Relaxed structures from a DFT study of an O vacancy near the interface of Al2O3 on cation-terminated In0.5Ga0.5As(001)

They can include metastable forms and reference structures, such as a clean host or a free molecule. Learned potentials proposed many of the starting structures, and made any amorphous part.

A periodic cell (Al58As48Ga28H2In28O97, charge +2), relaxed in r2SCAN:
261
Lattice="11.849 0 0 0 11.7451 0 0.4268 0.5867 31.418" pbc="T T T"
In 6.567 5.728 0.045
In 0.692 0.083 0.144
Ga 9.058 3.138 0.113
Ga 2.658 3.341 0.194
In 11.489 6.643 0.267
In 6.121 0.247 0.439
Ga 9.23 9.462 0.733
Ga 3.031 9.132 0.903
As 4.419 4.767 1.473
As 10.285 4.739 1.617
As 7.658 7.669 1.618
As 7.7 1.821 1.718
As 1.617 7.455 1.841
As 1.771 1.74 1.857
As 4.517 10.667 1.998
As 10.71 10.854 1.98
In 0.07 3.262 3.126
In 5.938 3.315 3.095
Ga 3.162 6.072 3.202
Ga 8.935 6.184 3.173
Ga 9.089 0.363 3.299
In 6.101 8.996 3.284
Ga 3.095 0.38 3.412
In 0.181 9.093 3.369
As 1.735 4.646 4.639
As 7.575 4.712 4.63
As 4.523 1.829 4.742
As 10.36 1.881 4.729
As 4.402 7.621 4.696
As 10.348 7.59 4.681
As 7.694 10.56 4.663
As 1.764 10.581 4.796
In 0.144 6.136 6.131
In 0.094 0.329 6.174
In 6.09 0.272 6.167
Ga 3.076 3.232 6.178
Ga 8.955 3.29 6.167
In 6.022 6.163 6.165
Ga 3.098 9.101 6.227
Ga 9.014 9.086 6.159
As 1.712 1.771 7.639
As 7.644 1.775 7.637
As 4.428 4.697 7.634
As 10.362 4.707 7.62
As 1.704 7.622 7.631
As 7.625 7.641 7.621
As 4.472 10.571 7.648
As 10.358 10.565 7.615
Ga 3.071 0.284 9.094
Ga 9 0.283 9.094
In 6.021 3.224 9.108
In 11.936 3.217 9.112
Ga 3.063 6.151 9.092
Ga 8.999 6.172 9.079
In 6.03 9.083 9.131
In 11.934 9.085 9.095
As 7.636 4.71 10.549
As 1.677 10.564 10.543
As 10.357 1.728 10.582
As 4.421 1.753 10.565
As 1.679 4.716 10.557
As 4.431 7.579 10.574
As 10.356 7.6 10.575
As 7.638 10.557 10.566
In 6.057 0.307 12.021
Ga 3.035 3.236 11.992
Ga 8.99 3.234 12.009
Ga 3.009 9.045 11.964
Ga 8.969 9.049 12.023
In 11.941 0.251 12.073
In 6.051 6.141 12.076
In 11.945 6.145 12.084
As 4.402 10.506 13.345
As 1.657 1.822 13.478
As 7.628 1.815 13.491
As 4.42 4.648 13.49
As 10.359 4.642 13.543
As 1.669 7.648 13.547
As 10.311 10.487 13.497
As 7.654 7.591 13.571
Ga 3.072 12.01 14.726
Ga 8.973 0.282 14.884
Ga 3.055 6.12 14.921
In 5.976 9.129 14.887
In 5.965 3.18 15.017
In 11.913 3.201 15.098
Ga 9.009 6.059 15.052
In 11.792 8.98 15.054
As 1.612 10.684 16.176
As 4.472 1.459 16.339
As 7.429 10.765 16.305
As 4.487 7.559 16.38
As 10.336 1.572 16.499
As 7.646 4.527 16.531
As 1.768 4.693 16.464
As 10.349 7.44 16.674
Ga 2.889 9.053 17.407
Ga 8.707 9.103 17.49
Ga 3.051 2.903 17.625
In 6.404 6.426 17.775
In 0.425 0.467 17.953
Ga 8.837 2.795 18.015
O 1.522 7.983 18.133
In 0.467 6.176 18.228
In 6.022 0.378 18.283
O 7.347 8.145 18.405
O 1.596 2.106 18.58
O 7.769 1.499 18.95
O 4.322 3.306 18.955
H 9.625 3.637 19.059
O 2.763 10.031 19.092
O 8.69 10.162 19.122
O 3.364 6.008 19.506
Al 1.323 8.951 19.569
O 4.3 0.686 19.695
O 0.676 4.61 19.727
O 5.675 10.223 19.703
Al 4.581 4.829 19.761
O 6.079 5.807 19.787
Al 7.177 9.283 19.764
O 11.469 9.336 19.79
O 11.636 11.752 19.899
Al 1.137 2.958 20.046
Al 10.152 10.624 20.079
Al 3.988 10.766 20.169
O 11.832 6.989 20.431
Al 4.333 2.246 20.602
Al 7.955 1.46 20.757
O 11.489 2.485 20.906
O 2.288 8.334 20.935
O 6.211 2.173 20.971
Al 3.105 6.818 20.979
O 9.547 0.492 21.093
O 2.586 2.953 21.063
Al 0.465 5.528 21.192
O 7.202 8.207 21.224
Al 6.218 6.698 21.341
Al 11.001 8.338 21.288
O 4.751 4.046 21.376
O 9.599 9.548 21.403
Al 11.436 0.768 21.521
O 8.508 3.106 21.476
O 3.144 10.657 21.849
Al 10.225 3.322 21.89
Al 6.69 3.698 21.927
O 2.119 5.666 21.979
O 4.566 6.91 21.971
O 7.321 11.946 21.995
O 10.948 4.932 22.165
O 4.22 1.303 22.348
Al 3.111 4.095 22.391
O 6.938 5.451 22.388
O 1.237 1.005 22.462
O 9.924 7.394 22.454
Al 8.524 8.562 22.499
O 0.332 9.045 22.475
Al 2.149 9.243 22.459
Al 5.941 1.12 22.66
Al 8.99 11.51 22.801
Al 2.834 12.098 22.934
O 10.897 11.474 22.975
O 10.839 2.542 23.35
O 6.53 2.718 23.401
Al 10.292 6.014 23.452
Al 0.724 2.277 23.602
O 1.655 3.759 23.567
O 2.922 8.107 23.596
O 4.183 4.737 23.71
O 8.614 9.976 23.679
Al 3.902 6.582 23.773
Al 11.753 10.185 23.767
O 7.74 7.692 23.895
O 8.869 1.13 23.986
Al 7.257 6.029 24.075
O 1.702 10.251 24.133
O 8.984 5.2 24.291
O 11.776 6.356 24.421
O 6.147 0.5 24.491
Al 7.373 1.773 24.604
Al 1.312 5.195 24.625
O 2.854 0.784 24.698
O 5.401 6.858 24.658
Al 10.312 1.719 24.988
O 12.134 1.511 25.123
Al 2.382 8.868 25.093
Al 8.253 8.957 25.118
Al 5.094 4.548 25.218
O 2.707 6.056 25.195
O 11.018 9.557 25.229
O 6.826 4.787 25.264
O 6.431 9.535 25.402
Al 8.518 4.157 25.744
O 9.588 7.542 25.685
Al 11.414 7.745 25.684
O 10.271 3.389 25.907
Al 5.445 8.162 25.873
Al 6.23 11.19 25.947
Al 1.452 0.618 26.029
Al 3.983 1.348 25.98
O 7.915 2.508 26.05
O 4.772 2.949 25.969
O 1.165 4.351 26.189
O 3.734 8.691 26.203
O 9.837 0.542 26.292
O 1.219 8.237 26.252
O 8.639 9.718 26.715
Al 10.328 10.561 26.687
O 4.725 11.669 26.703
O 4.56 5.324 26.836
Al 11.417 4.25 26.876
Al 2.69 5.09 26.985
O 0.472 11.258 26.951
O 2.557 1.44 27.087
O 11.164 6.135 27.064
Al 9.403 6.569 27.124
O 6.61 7.46 27.077
O 8.653 5.017 27.323
O 7.072 12.025 27.311
Al 8.539 1.34 27.425
Al 2.635 8.063 27.623
Al 4.886 3.633 27.758
O 1.958 6.398 27.993
Al 5.61 6.332 28.117
Al 7.683 8.804 28.054
O 3.137 3.772 28.168
O 10.926 9.53 28.155
O 4.204 7.537 28.423
O 6.123 9.707 28.446
Al 5.47 12.05 28.419
O 4.956 2.047 28.474
O 6.185 4.647 28.544
O 8.976 7.498 28.475
Al 0.49 10.504 28.526
O 11.815 4.276 28.628
Al 12.203 6.05 28.571
Al 3.098 1.903 28.735
O 8.421 2.616 28.656
O 2.034 9.523 28.671
O 9.362 12.038 28.704
Al 7.902 4.221 28.802
O 3.758 11.879 29.218
Al 10.105 8.535 29.427
Al 5.255 8.554 29.429
O 11.472 7.144 29.643
O 8.491 9.51 29.553
Al 8.118 11.183 29.621
O 6.284 7.141 29.707
O 1.682 2.008 29.838
Al 3.087 10.425 29.8
O 11.821 11.61 29.863
O 6.554 11.922 29.927
Al 0.568 3.351 30.033
Al 10.316 0.79 30.092
O 8.316 4.795 30.475
O 10.823 2.502 30.627
H 4.087 3.225 30.635
O 4.252 9.337 30.602
O 1.436 4.558 30.974
O 10.635 8.892 31.112
O 9.056 11.622 31.139
O 2.228 10.706 31.299

A periodic cell (Al58As48Ga28H2In28O97, charge +2), relaxed in HSE06:
261
Lattice="11.849 0 0 0 11.7451 0 0.4268 0.5867 31.418" pbc="T T T"
In 0.423 0.126 0.006
In 6.496 5.596 0.112
O 7.52 10.277 0.099
Ga 9.069 3.194 0.242
Ga 2.637 3.354 0.246
In 11.476 6.59 0.301
In 6.102 0.041 0.503
Ga 8.887 9.187 0.735
Ga 2.871 9.212 0.831
As 4.363 4.712 1.542
As 7.624 1.782 1.685
As 10.29 4.736 1.716
As 1.644 1.672 1.779
As 7.533 7.409 1.782
As 1.559 7.49 1.829
As 10.448 10.76 1.754
As 4.381 10.632 2.031
In 5.896 3.236 3.117
Ga 9.018 0.341 3.223
In 0.051 3.191 3.158
Ga 3.099 6.09 3.211
In 11.868 9.142 3.249
Ga 8.887 6.062 3.302
In 5.985 8.954 3.269
Ga 2.958 0.35 3.393
As 1.681 4.632 4.636
As 7.623 10.524 4.611
As 4.428 1.776 4.728
As 10.305 1.807 4.715
As 7.507 4.6 4.704
As 4.345 7.583 4.734
As 10.304 7.586 4.672
As 1.627 10.538 4.761
In 6.023 0.224 6.128
In 0.088 6.124 6.118
Ga 8.946 9.067 6.136
In 11.875 0.292 6.183
Ga 3.026 3.213 6.173
Ga 8.911 3.197 6.193
In 5.972 6.119 6.182
Ga 2.998 9.072 6.202
As 1.656 1.742 7.63
As 7.573 1.701 7.642
As 4.383 4.66 7.648
As 10.322 4.67 7.604
As 1.642 7.588 7.638
As 7.575 7.613 7.614
As 4.404 10.536 7.619
As 10.297 10.529 7.619
Ga 8.947 0.238 9.102
Ga 3.027 0.261 9.078
In 5.984 3.187 9.104
In 11.898 3.197 9.101
Ga 3.02 6.126 9.094
Ga 8.961 6.141 9.064
In 5.974 9.061 9.104
In 11.884 9.06 9.09
As 7.599 4.679 10.541
As 1.638 10.538 10.535
As 4.388 1.72 10.561
As 10.324 1.702 10.57
As 1.638 4.686 10.559
As 4.402 7.558 10.569
As 10.321 7.569 10.57
As 7.582 10.515 10.568
In 6.026 0.286 12.017
Ga 3.01 3.211 11.985
Ga 8.966 3.21 11.999
Ga 2.984 9.029 11.958
Ga 8.936 9.02 12.016
In 11.916 0.237 12.057
In 6.03 6.124 12.061
In 11.92 6.131 12.075
As 4.383 10.489 13.35
As 1.635 1.796 13.476
As 7.604 1.79 13.485
As 4.408 4.628 13.477
As 10.344 4.624 13.533
As 1.648 7.628 13.543
As 10.293 10.47 13.483
As 7.631 7.566 13.572
Ga 3.058 11.995 14.735
Ga 3.053 6.106 14.908
In 5.971 9.121 14.877
Ga 8.966 12.013 14.877
In 5.957 3.171 15
Ga 9 6.039 15.045
In 11.787 8.982 15.035
In 11.907 3.195 15.076
As 1.593 10.676 16.192
As 4.485 1.45 16.338
As 7.434 10.742 16.31
As 4.491 7.549 16.367
As 10.334 1.578 16.485
As 7.629 4.517 16.527
As 1.773 4.667 16.453
As 10.363 7.427 16.656
Ga 2.898 9.046 17.399
Ga 8.728 9.084 17.49
Ga 3.074 2.895 17.637
In 6.408 6.431 17.767
In 0.418 0.495 17.942
Ga 8.836 2.795 18.01
O 1.547 7.964 18.142
In 0.483 6.17 18.19
In 6.054 0.377 18.267
O 7.361 8.136 18.404
O 1.617 2.103 18.595
O 7.783 1.494 18.965
O 4.349 3.305 18.967
H 9.632 3.644 19.05
O 2.806 10.015 19.086
O 8.73 10.138 19.128
O 3.429 6.013 19.518
Al 1.362 8.932 19.574
O 4.352 0.691 19.693
O 0.721 4.624 19.718
O 5.716 10.229 19.708
Al 4.628 4.824 19.77
O 6.122 5.805 19.786
Al 7.207 9.277 19.755
O 11.524 9.352 19.811
O 11.624 11.773 19.881
Al 1.178 2.973 20.052
Al 10.184 10.616 20.084
Al 4.027 10.772 20.154
O 11.884 7.008 20.443
Al 4.37 2.247 20.608
Al 7.989 1.466 20.77
O 11.531 2.499 20.916
O 2.348 8.339 20.933
O 6.25 2.179 20.996
Al 3.167 6.827 20.98
O 9.57 0.501 21.118
O 2.628 2.973 21.07
Al 0.528 5.544 21.179
O 7.25 8.207 21.22
Al 6.27 6.698 21.331
Al 11.054 8.35 21.299
O 4.804 4.05 21.384
O 9.649 9.543 21.411
Al 11.45 0.778 21.51
O 8.549 3.118 21.467
O 3.188 10.683 21.829
Al 10.262 3.336 21.885
Al 6.743 3.7 21.931
O 2.176 5.682 21.98
O 4.629 6.943 21.975
O 11.012 4.936 22.149
O 7.375 11.991 22.051
O 4.26 1.319 22.351
Al 3.164 4.113 22.395
O 7.008 5.455 22.373
Al 2.206 9.268 22.434
O 1.259 1.018 22.454
O 9.966 7.4 22.464
Al 8.566 8.568 22.493
O 0.393 9.059 22.476
Al 5.982 1.163 22.677
Al 9.027 11.533 22.837
Al 2.861 12.118 22.933
O 10.928 11.485 22.973
O 10.831 2.543 23.352
O 6.632 2.736 23.418
Al 10.387 6.021 23.434
Al 0.726 2.302 23.571
O 1.693 3.768 23.565
O 2.968 8.137 23.587
O 4.234 4.794 23.69
Al 3.946 6.625 23.75
O 8.625 9.978 23.672
Al 11.823 10.217 23.743
O 7.746 7.7 23.894
Al 7.425 5.998 24.032
O 8.918 1.073 24.135
O 1.78 10.314 24.076
O 9.086 5.187 24.265
O 11.862 6.366 24.392
O 6.144 0.55 24.492
Al 1.389 5.202 24.621
O 2.895 0.872 24.689
Al 7.405 1.784 24.663
O 5.391 6.834 24.745
O 12.156 1.543 25.103
Al 10.357 1.736 25.067
Al 2.437 8.941 25.059
Al 8.257 8.974 25.109
Al 5.158 4.766 25.221
O 2.785 6.06 25.208
O 11.077 9.565 25.185
O 6.925 4.837 25.262
O 6.436 9.568 25.457
O 9.654 7.546 25.632
Al 11.493 7.755 25.64
Al 8.603 4.161 25.741
O 4.796 3.119 25.941
O 10.352 3.42 25.905
Al 5.474 8.167 25.934
Al 6.153 11.24 25.923
Al 1.524 0.702 25.987
Al 3.995 1.516 25.976
O 7.965 2.526 26.122
O 1.223 4.415 26.202
O 1.284 8.282 26.193
O 3.783 8.795 26.167
O 9.925 0.556 26.495
Al 10.408 10.511 26.645
O 8.722 9.714 26.683
O 4.678 11.781 26.697
O 0.575 11.27 26.816
Al 11.478 4.321 26.879
O 4.661 5.46 26.906
O 2.55 1.615 27.049
Al 2.755 5.207 26.968
O 11.271 6.223 27.022
Al 9.506 6.596 27.082
O 6.716 7.537 27.131
O 7.006 12.082 27.247
O 8.806 5.024 27.304
Al 8.516 1.24 27.471
Al 2.707 8.199 27.602
Al 4.942 3.767 27.723
O 2.063 6.528 27.977
Al 7.883 8.792 28.074
O 11.036 9.59 28.132
O 3.19 3.923 28.16
Al 5.734 6.385 28.162
O 4.333 7.727 28.349
O 4.934 2.196 28.415
Al 0.522 10.678 28.443
Al 5.4 12.252 28.407
O 6.387 4.636 28.461
Al 0.46 6.164 28.534
O 9.12 7.468 28.468
O 9.033 2.658 28.591
O 11.881 4.408 28.624
O 2.067 9.665 28.594
Al 3.072 2.081 28.716
Al 8.119 4.203 28.783
O 6.44 9.736 28.758
O 8.974 12.058 29.032
O 3.693 12.038 29.16
Al 10.249 8.554 29.434
Al 10.23 1.409 29.507
Al 5.326 8.604 29.516
O 8.741 9.509 29.489
O 11.672 11.997 29.521
O 11.625 7.241 29.64
Al 3.088 10.561 29.741
Al 7.75 10.928 29.731
O 1.672 2.178 29.823
O 6.221 7.088 29.803
O 6.386 12.106 29.88
Al 0.611 3.536 30.072
O 8.34 4.728 30.483
O 10.854 2.719 30.627
H 4.044 3.292 30.621
O 4.221 9.456 30.557
O 1.464 4.715 31.026
O 10.561 8.779 31.194
O 2.098 10.801 31.166

A periodic cell (Al58As48Ga28H2In28O97, charge +1, net moment 1 μB), relaxed in HSE06:
261
Lattice="11.849 0 0 0 11.7451 0 0.4268 0.5867 31.418" pbc="T T T"
In 0.362 0.106 0.077
In 6.48 5.562 0.08
O 7.546 10.332 0.052
Ga 9.038 3.162 0.216
Ga 2.593 3.298 0.256
In 11.478 6.506 0.294
In 6.077 0.047 0.428
Ga 8.866 9.168 0.665
Ga 2.855 9.216 0.822
As 4.337 4.68 1.517
As 7.592 1.761 1.673
As 10.253 4.697 1.721
As 7.508 7.398 1.747
As 1.613 1.647 1.813
As 1.543 7.479 1.812
As 10.405 10.71 1.785
As 4.381 10.635 2.006
In 5.875 3.22 3.103
Ga 8.981 0.317 3.223
In 11.866 3.178 3.171
Ga 3.08 6.076 3.185
In 5.972 8.944 3.245
Ga 8.859 6.055 3.281
In 11.848 9.108 3.254
Ga 2.954 0.324 3.395
As 1.665 4.625 4.63
As 7.593 10.508 4.618
As 4.412 1.767 4.727
As 10.276 1.785 4.718
As 7.484 4.593 4.694
As 4.33 7.572 4.714
As 10.279 7.562 4.676
As 1.613 10.516 4.758
In 6.007 0.221 6.133
In 11.925 6.115 6.12
Ga 8.933 9.059 6.135
In 11.866 0.282 6.177
Ga 3.014 3.211 6.169
Ga 8.894 3.194 6.187
In 5.958 6.118 6.173
Ga 2.991 9.059 6.197
As 1.645 1.739 7.626
As 7.562 1.701 7.644
As 4.373 4.66 7.645
As 10.308 4.663 7.604
As 1.632 7.584 7.638
As 7.562 7.609 7.615
As 4.391 10.53 7.619
As 10.288 10.524 7.619
Ga 8.944 0.243 9.104
Ga 3.022 0.264 9.08
In 5.98 3.195 9.107
In 11.894 3.2 9.102
Ga 3.016 6.129 9.097
Ga 8.956 6.144 9.067
In 5.972 9.067 9.107
In 11.883 9.066 9.094
As 7.596 4.687 10.546
As 1.636 10.546 10.54
As 4.387 1.726 10.562
As 10.323 1.707 10.572
As 1.633 4.693 10.56
As 4.399 7.566 10.57
As 10.319 7.576 10.572
As 7.581 10.524 10.571
In 6.031 0.301 12.027
Ga 3.013 3.223 11.988
Ga 8.974 3.225 12.005
Ga 2.991 9.043 11.966
Ga 8.942 9.035 12.024
In 11.922 0.253 12.068
In 6.033 6.143 12.068
In 11.924 6.147 12.084
As 4.388 10.506 13.36
As 1.643 1.813 13.481
As 7.614 1.808 13.488
As 10.351 4.641 13.539
As 4.405 4.651 13.476
As 1.654 7.648 13.548
As 10.303 10.484 13.49
As 7.637 7.585 13.577
Ga 3.07 0.275 14.753
Ga 8.99 0.296 14.887
Ga 3.057 6.128 14.922
In 5.984 9.147 14.893
In 5.964 3.202 14.997
In 11.933 3.229 15.089
Ga 9.013 6.065 15.058
In 11.806 9.01 15.056
As 1.601 10.71 16.218
As 4.515 1.476 16.332
As 7.472 10.756 16.314
As 4.503 7.572 16.376
As 10.374 1.603 16.483
As 7.634 4.55 16.522
As 1.778 4.709 16.478
As 10.393 7.441 16.669
Ga 2.906 9.065 17.412
Ga 8.776 9.108 17.51
Ga 3.1 2.924 17.63
In 6.428 6.465 17.786
In 0.434 0.528 18
Ga 8.881 2.837 17.995
O 1.547 8.006 18.172
In 6.12 0.401 18.264
In 0.507 6.201 18.271
O 7.396 8.167 18.405
O 1.65 2.143 18.59
O 7.875 1.503 18.933
O 4.375 3.351 18.947
H 9.649 3.727 19.015
O 2.851 10.028 19.092
O 8.792 10.151 19.142
O 3.444 6.049 19.522
O 4.397 0.717 19.601
Al 1.393 8.987 19.604
O 5.767 10.259 19.688
O 0.779 4.661 19.758
Al 4.64 4.855 19.786
O 6.131 5.843 19.79
Al 7.255 9.306 19.767
O 11.553 9.367 19.872
O 11.679 11.792 19.924
Al 1.21 2.992 20.067
Al 10.236 10.653 20.129
Al 4.085 10.803 20.134
O 11.857 7.003 20.491
Al 4.436 2.269 20.564
Al 8.078 1.49 20.747
O 11.532 2.527 20.827
O 6.341 2.221 20.916
Al 3.175 6.848 20.995
O 2.335 8.35 20.963
O 9.636 0.512 21.126
O 2.664 2.969 21.083
Al 0.538 5.552 21.238
O 7.266 8.226 21.216
Al 6.278 6.723 21.35
O 4.832 4.047 21.375
Al 11.072 8.375 21.361
O 8.637 3.116 21.499
O 9.654 9.588 21.456
Al 11.479 0.856 21.598
O 3.245 10.664 21.796
Al 10.364 3.314 21.935
Al 6.79 3.706 21.906
O 7.418 11.951 21.937
O 2.201 5.7 21.997
O 4.636 6.964 21.986
O 4.371 1.242 22.169
O 11.042 4.935 22.226
O 1.299 0.953 22.364
Al 3.158 4.116 22.42
O 7.027 5.457 22.354
O 9.955 7.415 22.483
Al 8.557 8.575 22.516
O 0.408 9.078 22.546
Al 2.224 9.292 22.47
Al 6.055 1.131 22.588
Al 9.048 11.486 22.801
Al 2.932 12.161 22.792
O 10.93 11.474 23.042
O 11.055 2.36 23.265
O 6.621 2.721 23.365
Al 10.384 6.053 23.481
O 1.679 3.782 23.585
O 2.976 8.15 23.627
Al 1.082 2.104 23.746
O 4.238 4.807 23.679
O 8.609 9.973 23.701
Al 3.901 6.614 23.765
Al 11.879 10.257 23.826
O 7.679 7.696 23.874
O 8.894 1.128 24.004
Al 7.431 5.979 24.023
O 1.858 10.364 24.077
O 2.843 1.351 24.328
O 9.077 5.173 24.26
O 6.198 0.494 24.364
O 11.856 6.405 24.417
Al 7.388 1.778 24.61
Al 1.303 5.171 24.668
O 5.329 6.821 24.779
Al 10.371 1.655 24.892
Al 2.481 9.012 25.088
Al 8.243 8.952 25.128
O 12.148 1.428 25.191
Al 5.12 4.79 25.231
O 6.898 4.823 25.244
O 2.736 5.996 25.237
O 11.11 9.593 25.267
O 6.405 9.577 25.448
O 9.579 7.565 25.573
Al 8.6 4.12 25.716
Al 11.498 7.787 25.711
Al 3.746 1.584 25.834
O 10.305 3.312 25.793
Al 6.06 11.264 25.825
O 4.677 3.145 25.947
Al 5.455 8.175 25.925
O 7.884 2.506 26.098
O 1.329 8.342 26.21
O 3.799 8.826 26.219
O 1.14 4.379 26.252
O 9.833 0.512 26.369
O 4.576 11.903 26.516
O 8.684 9.677 26.733
Al 10.365 10.492 26.729
Al 0.841 1.101 26.784
O 4.618 5.458 26.934
Al 11.56 3.676 26.974
Al 2.71 5.192 26.983
O 11.263 6.518 27.026
Al 9.508 6.586 27.033
O 2.446 1.626 27.077
O 6.648 7.532 27.139
O 12.143 11.284 27.139
O 6.912 12.061 27.19
O 8.831 4.985 27.265
Al 8.462 1.203 27.383
Al 2.656 8.175 27.611
Al 4.906 3.76 27.711
O 2.011 6.503 27.99
Al 7.83 8.729 28.085
O 3.152 3.914 28.189
Al 5.681 6.376 28.165
O 10.948 9.429 28.21
Al 5.371 0.531 28.319
O 6.37 4.632 28.443
Al 12.213 6.135 28.435
O 4.265 7.703 28.398
O 4.914 2.214 28.463
O 9.01 7.37 28.46
O 8.963 2.6 28.573
O 11.793 4.386 28.611
Al 3.074 2.087 28.742
Al 8.104 4.193 28.736
O 1.988 9.608 28.678
Al 12.226 10.503 28.681
O 6.407 9.714 28.756
O 8.973 11.961 28.9
O 3.683 12.002 29.08
Al 10.173 1.357 29.473
Al 10.158 8.391 29.464
Al 5.286 8.593 29.517
O 8.668 9.4 29.561
O 11.524 7.074 29.685
Al 3.061 10.56 29.728
Al 7.723 10.885 29.678
O 11.561 11.878 29.712
O 1.604 2.12 29.78
O 6.181 7.076 29.808
O 6.378 12.099 29.81
Al 0.554 3.498 30.048
O 8.316 4.699 30.459
O 10.796 2.676 30.61
H 3.978 3.185 30.64
O 4.205 9.473 30.563
O 1.412 4.628 31.057
O 10.562 8.723 31.198
O 2.095 10.831 31.17
